Crystal record: La2Ni2SnSiN2 (P4mm)

La2Ni2SnSiN2 was derived from LaNiSiN (P4/nmm; itself a constructed crystal) by making a 1 + 1 superlattice of Si and Sn (100) planes (on the ordered crystal's own axes).

We optimised the atoms and lattice with plane-wave r2SCAN in our DFT code, keeping the symmetry. For comparison we relaxed it with the hybrid HSE06 (our DFT code), PBEsol (our DFT code) and the machine-learned potential SevenNet-0.

Computing times, on virtual CPUs of a shared AMD EPYC server
Method | k-points | One run
r2SCAN (our DFT code) | 9×9×4 | 63 s on 1 CPU
r2SCAN (VASP) | 9×9×4 | not given
PBEsol (our DFT code) | 9×9×4 | 41 s on 1 CPU
r2SCAN+rVV10 (our DFT code) | 9×9×4 | 49 s on 1 CPU
r2SCAN-L (VASP) | 9×9×4 | not given
HSE06 (our DFT code) | 9×9×4 | 2 min on 6 CPUs
SevenNet-0 | n/a | under 1 s on 1 CPU
PBEsol+DMFT (w2dynamics) | 10×10×4 | not given
One run is the wall time to compute the 8-atom cell from scratch, at fixed geometry with those k-points, plus any analysis of its bands, orbitals and charges, which differs between methods. DMFT's k-points and times are for primitive cells, which can have fewer atoms, and one run covers its bands and all the iterations of its loop.

The properties listed below are for a state with no moment on Ni. HSE06 tends to make a metal's bands too wide and its moments too large, so a GGA is often nearer to measurement. The density of states is a broadened average over interpolated bands, and can be 20% or more from the value at the Fermi level itself.

Property | r2SCAN | HSE06 | PBEsol | SevenNet-0
Formation energy (eV/atom) | −0.989 | −0.926 | −0.964 | −0.807
Volume per atom (Å³) | 16.67 | 16.48 | 16.27 | 16.91
Bulk modulus (GPa) | n/a | n/a | n/a | 134
Density of states within 0.4 eV of E_F (states/eV per atom) | 0.40 | 0.31 | 0.42 | n/a

It has no band gap in r2SCAN. It has none in HSE06 either. Dynamical mean-field theory (PBEsol+DMFT in w2dynamics; U = 8.9 eV and J = 0.93 eV on Ni d; a static U of 6 eV on N p; no 4f states) describes the paramagnet at 600 K. Such results depend on U and J, and some true Mott insulators stay metals. The paramagnet is a Fermi liquid. It has a mass enhancement of 1.2 and no large unscreened d moment.

At 0 K, PBEsol finds no imaginary vibration at the zone centre.

The crystal is tetragonal (P4mm). Its primitive cell in extended XYZ format, in Å:
8
Lattice="-3.8471 0 0 0 0 -3.8471 0 -9.0124 0" pbc="T T T"
N 0 -5.475 -1.924
N -1.924 -3.231 0
Sn 0 -7.664 -1.924
Si -1.924 -1.458 0
Ni 0 -0.276 0
Ni -1.924 -0.276 -1.924
La 0 -3.016 -1.924
La -1.924 -5.641 0